Relaxed structures: Bi(0001) on Al-ended V2AlC(0001) (211 MAX structure)

The metal film is strained to fit the substrate, and the learned potential PET-MAD placed it. DFT then relaxed the substrate's upper half and the film's two nearest planes, with the rest of the film rigid.

The strained film alone (42 Bi atoms), relaxed in r2SCAN+rVV10:
42
Lattice="11.5199 0 0 5.76 9.9765 0 0 0 34.5932" pbc="T T F"
Bi 9.709 0.312 19.099
Bi 2.314 1.741 19.068
Bi 6.424 3.166 19.098
Bi 10.531 4.587 19.07
Bi 14.639 6.021 19.071
Bi 7.243 7.44 19.071
Bi 11.352 8.868 19.102
Bi 11.372 2.225 20.748
Bi 3.931 3.647 20.744
Bi 7.242 0.791 20.784
Bi 8.079 5.08 20.759
Bi 12.18 6.47 20.751
Bi 4.78 7.896 20.758
Bi 8.864 9.347 20.76
Bi 4.777 1.267 23.415
Bi 8.892 2.692 23.415
Bi 13.006 4.117 23.415
Bi 5.6 5.542 23.415
Bi 9.715 6.968 23.415
Bi 13.829 8.393 23.415
Bi 6.423 9.818 23.415
Bi 9.715 0.317 25.028
Bi 2.309 1.742 25.028
Bi 6.423 3.167 25.028
Bi 10.537 4.592 25.028
Bi 14.652 6.018 25.028
Bi 7.246 7.443 25.028
Bi 11.36 8.868 25.028
Bi 7.246 0.792 27.426
Bi 11.36 2.217 27.426
Bi 3.955 3.642 27.426
Bi 8.069 5.067 27.426
Bi 12.183 6.493 27.426
Bi 4.777 7.918 27.426
Bi 8.892 9.343 27.426
Bi 4.777 1.267 29.039
Bi 8.892 2.692 29.039
Bi 13.006 4.117 29.039
Bi 5.6 5.542 29.039
Bi 9.715 6.968 29.039
Bi 13.829 8.393 29.039
Bi 6.423 9.818 29.039

The substrate's slab alone (32 Al, 32 C and 64 V atoms), relaxed in r2SCAN+rVV10:
128
Lattice="11.5199 0 0 5.76 9.9765 0 0 0 34.5932" pbc="T T F"
V 2.878 1.665 5.5
V 5.758 1.665 5.5
V 8.637 1.665 5.5
V 11.518 1.665 5.5
V 4.318 4.159 5.5
V 7.198 4.159 5.5
V 10.078 4.159 5.5
V 12.957 4.159 5.5
V 5.758 6.653 5.5
V 8.637 6.653 5.5
V 11.518 6.653 5.5
V 14.398 6.653 5.5
V 7.198 9.148 5.5
V 10.078 9.148 5.5
V 12.957 9.148 5.5
V 15.838 9.148 5.5
C 2.878 0.002 6.545
C 5.758 0.002 6.545
C 8.638 0.002 6.545
C 11.518 0.002 6.545
C 4.318 2.496 6.545
C 7.198 2.496 6.545
C 10.078 2.496 6.545
C 12.958 2.496 6.545
C 5.758 4.99 6.545
C 8.638 4.99 6.545
C 11.518 4.99 6.545
C 14.398 4.99 6.545
C 7.198 7.484 6.545
C 10.078 7.484 6.545
C 12.958 7.484 6.545
C 15.838 7.484 6.545
V 1.438 0.833 7.694
V 4.318 0.833 7.694
V 7.198 0.833 7.694
V 10.078 0.833 7.694
V 2.878 3.327 7.694
V 5.758 3.327 7.694
V 8.638 3.327 7.694
V 11.518 3.327 7.694
V 4.318 5.821 7.694
V 7.198 5.821 7.694
V 10.078 5.821 7.694
V 12.958 5.821 7.694
V 5.758 8.315 7.694
V 8.638 8.315 7.694
V 11.518 8.315 7.694
V 14.398 8.315 7.694
Al 2.88 1.663 9.853
Al 5.76 1.663 9.853
Al 8.64 1.663 9.853
Al 11.52 1.663 9.853
Al 4.32 4.157 9.853
Al 7.2 4.157 9.853
Al 10.08 4.157 9.853
Al 12.96 4.157 9.853
Al 5.76 6.651 9.853
Al 8.64 6.651 9.853
Al 11.52 6.651 9.853
Al 14.4 6.651 9.853
Al 7.2 9.145 9.853
Al 10.08 9.145 9.853
Al 12.96 9.145 9.853
Al 15.84 9.145 9.853
V 1.44 0.831 12.003
V 4.32 0.831 12.003
V 7.2 0.831 12.003
V 10.08 0.831 12.003
V 2.88 3.326 12.003
V 5.76 3.326 12.003
V 8.64 3.326 12.003
V 11.52 3.326 12.003
V 4.32 5.82 12.003
V 7.2 5.82 12.003
V 10.08 5.82 12.003
V 12.96 5.82 12.003
V 5.76 8.314 12.003
V 8.64 8.314 12.003
V 11.52 8.314 12.003
V 14.4 8.314 12.003
C 0 0 13.129
C 2.88 0 13.129
C 5.76 0 13.129
C 8.64 0 13.129
C 1.44 2.494 13.129
C 4.32 2.494 13.129
C 7.2 2.494 13.129
C 10.08 2.494 13.129
C 2.88 4.988 13.129
C 5.76 4.988 13.129
C 8.64 4.988 13.129
C 11.52 4.988 13.129
C 4.32 7.482 13.129
C 7.2 7.482 13.129
C 10.08 7.482 13.129
C 12.96 7.482 13.129
V 2.88 1.663 14.257
V 5.76 1.663 14.257
V 8.639 1.663 14.257
V 11.52 1.663 14.257
V 4.32 4.157 14.257
V 7.2 4.157 14.257
V 10.079 4.157 14.257
V 12.96 4.157 14.257
V 5.76 6.651 14.257
V 8.639 6.651 14.257
V 11.52 6.651 14.257
V 14.399 6.651 14.257
V 7.2 9.145 14.257
V 10.079 9.145 14.257
V 12.96 9.145 14.257
V 15.84 9.145 14.257
Al 1.441 0.833 16.409
Al 4.321 0.833 16.409
Al 7.201 0.833 16.409
Al 10.081 0.833 16.409
Al 2.881 3.327 16.409
Al 5.761 3.327 16.409
Al 8.641 3.327 16.409
Al 11.521 3.327 16.409
Al 4.321 5.821 16.409
Al 7.201 5.821 16.409
Al 10.081 5.821 16.409
Al 12.961 5.821 16.409
Al 5.761 8.315 16.409
Al 8.641 8.315 16.409
Al 11.521 8.315 16.409
Al 14.401 8.315 16.409

The strained film alone (42 Bi atoms), relaxed in r2SCAN+rVV10:
42
Lattice="11.5199 0 0 5.76 9.9765 0 0 0 34.5932" pbc="T T F"
Bi 9.705 0.315 18.21
Bi 2.299 1.74 18.21
Bi 6.414 3.165 18.21
Bi 10.528 4.59 18.21
Bi 14.642 6.016 18.21
Bi 7.237 7.441 18.21
Bi 11.351 8.866 18.21
Bi 7.236 0.79 19.894
Bi 11.35 2.215 19.894
Bi 3.945 3.64 19.894
Bi 8.059 5.066 19.894
Bi 12.173 6.491 19.894
Bi 4.768 7.916 19.894
Bi 8.882 9.341 19.894
Bi 4.777 1.266 22.647
Bi 8.892 2.691 22.647
Bi 13.006 4.117 22.647
Bi 5.6 5.542 22.647
Bi 9.715 6.967 22.647
Bi 13.829 8.392 22.647
Bi 6.423 9.818 22.647
Bi 9.715 0.316 24.259
Bi 2.309 1.741 24.259
Bi 6.423 3.167 24.259
Bi 10.537 4.592 24.259
Bi 14.652 6.017 24.259
Bi 7.246 7.442 24.259
Bi 11.36 8.867 24.259
Bi 7.246 0.791 26.658
Bi 11.36 2.216 26.658
Bi 3.955 3.642 26.658
Bi 8.069 5.067 26.658
Bi 12.183 6.492 26.658
Bi 4.777 7.917 26.658
Bi 8.892 9.343 26.658
Bi 4.777 1.266 28.271
Bi 8.892 2.691 28.271
Bi 13.006 4.117 28.271
Bi 5.6 5.542 28.271
Bi 9.715 6.967 28.271
Bi 13.829 8.392 28.271
Bi 6.423 9.818 28.271
